Relaxed structures: amorphous Si oxynitride with 81% N

A learned potential made each cell by melting and quenching, and DFT then relaxed it at 0 K.

A cell of the glass, with its volume free (N46O11Si40), relaxed in r2SCAN+rVV10:
97
Lattice="10.2374 0 0 0 10.2374 0 0 0 10.2374" pbc="T T T"
N 0.325 7.321 0.127
Si 2.433 0.608 0.25
Si 10.131 5.626 0.3
N 9.312 9.771 0.436
Si 4.414 8.566 0.584
N 2.62 2.321 0.727
O 6.827 4.873 0.715
N 3.294 7.249 0.653
Si 3.946 3.395 0.766
O 5.306 2.529 0.938
N 6.937 0.419 0.98
Si 8.271 9.788 1.739
N 9.207 5.506 1.755
N 1.96 0.296 1.886
Si 6.363 1.78 1.902
O 10.16 2.154 1.869
Si 1.55 1.992 2.041
N 3.723 4.563 1.972
Si 3.28 6.244 2.027
N 4.875 9.127 2.003
Si 7.701 4.618 2.051
N 7.629 2.923 2.339
N 8.364 8.308 2.744
N 1.8 5.843 2.868
Si 8.977 2.111 3.021
Si 8.725 6.629 3.03
N 8.452 0.485 3.195
O 5.64 1.167 3.213
Si 2.628 4.357 3.31
N 7.243 5.733 3.269
O 4.101 6.94 3.265
O 1.311 8.405 3.316
Si 2.094 9.827 3.42
Si 5.109 9.837 3.44
N 1.884 2.867 3.459
Si 1.204 6.957 4.03
Si 7.997 9.342 4.138
N 3.59 9.909 4.31
N 1.048 0.569 4.393
N 9.828 6.444 4.415
N 9.548 2.774 4.502
O 5.95 3.819 4.601
N 6.349 9.174 4.634
N 3.403 4.797 4.757
Si 6.527 5.373 4.775
Si 3.836 6.466 4.803
Si 1.032 2.278 4.918
N 2.29 7.127 5.419
N 5.415 6.575 5.496
N 9.063 9.222 5.523
Si 0.026 0.132 5.612
O 4.92 1.426 5.705
Si 8.575 3.438 5.791
N 7.873 5.078 5.767
Si 3.946 0.155 5.937
Si 5.741 2.787 5.857
O 2.227 2.796 5.987
Si 9.447 5.705 6.002
Si 5.915 8.192 6.028
Si 3.163 4.125 6.258
N 7.335 2.436 6.451
N 0.282 1.353 6.655
N 9.832 4.113 6.756
N 4.573 8.985 6.803
N 4.726 3.72 6.917
Si 1.72 6.803 7.018
N 10.122 6.936 7.017
Si 8.954 8.313 7.007
N 7.251 7.938 7.145
N 2.829 0.41 7.229
N 2.44 5.231 7.371
Si 1.564 1.439 7.793
Si 7.373 1.938 8.115
Si 3.385 9.229 8.103
N 2.345 7.806 8.315
N 9.475 9.251 8.299
N 6.376 0.688 8.407
Si 9.929 3.45 8.352
Si 5.263 4.353 8.379
N 1.35 3.028 8.532
N 6.296 5.733 8.597
Si 6.722 7.385 8.726
N 8.967 1.981 8.77
O 6.686 3.402 8.828
Si 2.333 4.354 8.891
Si 9.724 0.473 9.264
N 1.186 0.588 9.294
N 3.966 4.118 9.438
N 9.172 4.655 9.418
Si 7.468 4.796 9.481
O 8.116 7.305 9.62
N 5.765 8.428 9.673
Si 9.397 8.331 9.765
N 3.684 9.832 9.781
Si 6.158 10.125 9.784
Si 1.943 7.046 9.857
N 1.546 5.333 10.007

A cell of the glass, with its volume free (N46O11Si40), relaxed in r2SCAN+rVV10:
97
Lattice="10.2383 0 0 0 10.2383 0 0 0 10.2383" pbc="T T T"
N 2.127 0.116 0.095
Si 0.439 10.085 0.188
N 6.336 7.566 0.307
Si 2.585 8.765 0.412
Si 1.908 3.679 0.459
N 0.773 8.27 0.642
N 9.64 1.045 0.739
N 7.911 2.7 0.726
Si 6.487 3.584 0.849
O 4.493 5.618 0.859
Si 6.806 9.041 1.119
N 0.385 3.795 1.238
Si 5.87 6.342 1.385
Si 9.404 2.634 1.533
N 5.387 2.609 1.731
O 2.818 3.347 1.782
N 6.835 4.974 1.754
N 5.328 9.716 1.834
N 2.913 8.48 2.045
N 1.771 6.037 2.147
Si 1.395 7.682 2.249
Si 5.528 1.062 2.451
N 7.913 8.765 2.469
Si 0.442 4.957 2.569
Si 4.116 3.229 2.688
N 9.206 5.869 2.689
Si 4.46 8.555 2.816
N 5.418 7.065 2.87
Si 7.975 4.688 3.009
N 8.942 3.182 3.133
Si 8.919 7.491 3.245
O 6.898 0.989 3.272
O 4.096 1.501 3.362
N 0.279 8.206 3.415
Si 2.63 5.512 3.619
N 4.18 4.646 3.674
Si 7.713 9.916 3.904
N 1.272 4.582 4.032
O 1.787 0.213 4.124
N 9.324 0.387 4.107
Si 5.52 5.809 4.153
O 3.092 6.899 4.341
N 6.956 4.836 4.375
N 4.161 9.234 4.41
Si 9.284 2.08 4.509
Si 0.424 9.576 4.464
Si 3.33 0.485 4.565
O 8.265 7.186 4.706
N 0.461 2.515 5.271
N 6.983 9.341 5.26
Si 4 7.803 5.375
N 5.483 6.908 5.519
N 7.974 2.483 5.566
Si 0.699 4.484 5.684
Si 7.731 4.176 5.775
Si 7.103 7.77 5.756
N 3.373 1.545 5.889
O 1.269 6.131 5.894
N 0.556 8.937 6.099
N 9.278 4.915 6.154
Si 1.684 2.137 6.33
Si 1.342 7.486 6.711
N 3.11 7.94 6.838
O 8.868 0.309 6.875
Si 7.785 1.508 6.948
N 1.724 3.779 6.904
Si 4.532 1.783 7.194
N 6.827 4.309 7.178
N 6.139 1.145 7.291
N 7.729 7.124 7.349
Si 0.108 10.092 7.336
Si 9.128 6.007 7.505
N 1.386 0.961 7.571
N 4.213 3.411 7.71
Si 5.412 4.535 8.083
N 0.319 6.936 8.052
Si 4.254 7.705 8.106
N 5.712 8.63 8.198
Si 2.62 3.836 8.303
N 4.666 6.045 8.395
N 4.095 0.704 8.531
N 8.298 2.214 8.464
Si 5.721 0.059 8.6
Si 7.725 3.83 8.624
O 8.841 5.008 8.815
Si 7.077 7.662 8.886
N 10.143 9.512 8.918
Si 2.479 1.028 8.959
N 2.169 2.601 9.436
Si 10.082 7.884 9.368
N 6.249 4.026 9.501
N 2.395 4.972 9.608
N 3.333 7.752 9.58
O 8.541 7.617 9.732
Si 3.64 6.062 9.808
N 6.992 0.045 9.956
Si 8.178 1.344 9.955

A cell of the glass, with its volume free (N46O11Si40), relaxed in r2SCAN+rVV10:
97
Lattice="10.1646 0 0 0 10.1646 0 0 0 10.1646" pbc="T T T"
Si 10.103 6.317 0.248
Si 6.836 9.623 0.253
Si 10.027 9.407 0.375
O 0.786 2.685 0.485
N 8.503 5.802 0.607
N 6.089 8.245 0.711
N 8.449 10.145 0.696
N 5.916 0.837 0.918
O 3.249 1.598 0.892
N 7.988 2.935 0.926
N 3.017 8.229 0.871
N 4.263 4.096 1.463
Si 4.719 8.142 1.633
Si 8.295 4.508 1.737
N 0.939 6.305 1.652
Si 8.201 1.342 1.788
Si 1.725 7.817 1.933
N 0.423 8.95 1.94
Si 0.416 2.704 2.03
Si 3.468 2.696 2.044
N 9.819 4.157 2.467
O 4.867 6.697 2.453
Si 5.54 0.687 2.629
N 9.764 1.338 2.649
Si 4.406 5.2 2.732
N 1.949 3.075 2.82
O 7.185 5.091 2.831
Si 1.01 5.118 2.901
N 4.608 9.416 2.915
O 2.8 5.5 3.108
N 7.169 1.08 3.185
N 4.497 1.946 3.165
Si 0.343 10.001 3.269
N 2.361 7.942 3.528
N 1.925 0.448 3.661
Si 3.172 9.382 3.918
Si 1.867 2.053 4.235
N 4.73 4.401 4.224
Si 2.477 6.518 4.418
Si 7.511 5.281 4.457
N 0.968 5.716 4.512
O 8.639 6.51 4.501
Si 7.433 1.933 4.67
Si 4.681 2.748 4.67
N 8.024 3.585 4.656
N 9.917 9.284 4.79
N 0.73 2.852 5.201
N 5.977 1.992 5.446
N 3.146 2.214 5.436
Si 9.139 7.801 5.423
Si 9.315 3.175 5.642
N 6.338 5.905 5.638
N 3.317 9.291 5.626
N 3.58 6.506 5.716
Si 4.788 5.132 5.802
N 8.756 1.492 5.975
Si 0.552 5.471 6.149
Si 10.132 0.181 6.199
N 7.67 8.32 6.168
Si 3.144 0.654 6.376
O 9.436 4.519 6.536
Si 1.807 2.874 6.639
N 0.137 7.099 6.642
N 1.459 0.873 6.71
Si 6.535 7.183 6.745
Si 3.515 7.933 6.71
N 1.893 4.654 6.818
N 4.805 3.878 6.886
Si 5.593 2.416 7.131
N 4.624 0.906 7.22
N 5.113 8.094 7.304
N 9.294 9.749 7.593
Si 8.283 1.05 7.768
Si 8.062 8.601 7.848
Si 5.247 9.662 8.042
N 6.998 2.167 8.096
N 2.374 8.122 8.105
Si 0.818 7.324 8.241
N 7.473 7.013 8.26
N 1.838 2.808 8.386
Si 1.963 4.56 8.526
N 6.929 9.751 8.599
O 7.978 4.447 8.721
N 9.347 1.949 8.78
N 0.802 5.726 9.026
Si 0.831 1.747 9.294
Si 8.037 2.95 9.288
O 3.349 4.984 9.257
N 4.129 9.978 9.339
O 4.822 2.742 9.433
Si 7.388 5.787 9.429
N 10.044 7.91 9.642
Si 2.652 9.154 9.578
N 1.204 0.094 9.754
O 5.882 5.294 9.858
Si 4.62 4.298 9.958
Si 4.545 1.268 10.133

A cell of the glass, with its volume free (N46O11Si40), relaxed in r2SCAN+rVV10:
97
Lattice="10.3921 0 0 0 10.3921 0 0 0 10.3921" pbc="T T T"
Si 6.084 2.052 0.044
N 5.883 6.357 0.328
N 0.844 6.473 0.262
N 4.414 2.417 0.52
Si 7.284 9.543 0.495
O 8.553 7.226 0.63
Si 9.793 1.032 0.708
N 9.744 2.696 0.672
Si 7.555 5.86 0.67
N 1.899 3.825 0.804
Si 2.245 5.527 0.788
Si 2.056 0.101 1.338
N 2.001 8.781 1.258
N 8.358 0.211 1.432
N 6.756 2.587 1.615
Si 0.401 3.596 1.72
Si 5.535 7.334 1.734
N 6.664 8.666 1.84
O 7.402 5.005 2.046
N 0.402 0.571 2.149
Si 4.396 2.075 2.25
N 2.889 6.093 2.335
N 4.306 8.43 2.323
N 2.851 1.22 2.449
Si 7.151 1.202 2.427
O 10.036 4.867 2.46
Si 2.746 7.852 2.565
N 5.524 0.72 2.772
Si 6.443 3.878 2.753
N 4.665 3.76 2.932
Si 5.514 9.412 2.997
Si 9.314 10.384 2.976
N 5.62 6.307 3.14
N 0.781 3.016 3.35
Si 1.422 1.477 3.395
Si 4.125 5.394 3.427
N 8.259 1.098 3.729
N 9.762 9.161 3.947
Si 0.003 4.444 4.068
N 2.056 8.133 4.106
O 8.248 7.179 4.248
N 6.996 3.4 4.342
Si 6.582 7.062 4.351
O 0.937 5.661 4.514
N 6.017 8.707 4.536
Si 0.912 9.219 4.74
N 1.393 0.472 4.76
N 3.597 5.98 4.975
Si 7.453 1.854 5.066
Si 2.021 6.684 5.075
Si 9.049 8.246 5.217
N 9.3 4.31 5.402
N 6.172 0.799 5.468
Si 7.58 4.528 5.526
N 6.571 5.969 5.606
N 0.215 8.281 6.034
Si 6.491 9.546 5.958
O 0.827 2.688 6.054
Si 1.626 1.261 6.307
N 3.348 1.498 6.514
N 7.976 8.792 6.474
N 8.244 2.09 6.563
Si 4.965 0.933 6.683
Si 9.754 3.117 6.715
O 3.546 4.165 6.668
Si 3.546 5.773 6.721
N 2.077 6.704 6.841
N 7.087 4.302 7.184
Si 6.358 5.812 7.274
N 5.423 9.78 7.325
N 0.874 0.438 7.465
Si 3.79 2.846 7.501
Si 0.854 7.748 7.568
N 5.394 2.229 7.738
Si 7.072 2.735 7.759
N 4.79 6.126 7.875
Si 8.225 8.077 8.085
O 7.191 6.831 8.177
N 9.905 3.417 8.307
N 9.751 7.336 8.434
O 2.895 3.074 8.81
N 1.617 8.707 8.854
Si 1.123 0 8.981
Si 5.832 9.59 8.966
N 7.498 9.077 9.256
N 7.387 2.656 9.435
Si 4.728 6.81 9.472
O 4.791 8.445 9.486
Si 8.963 3.466 9.633
O 10.084 0.045 9.878
Si 9.679 6.489 9.992
N 8.675 5.084 10.052
N 3.178 6.528 10.091
N 2.077 0.905 10.228
Si 1.939 7.768 10.213
N 6.047 0.322 10.277
Si 2.796 2.536 10.315
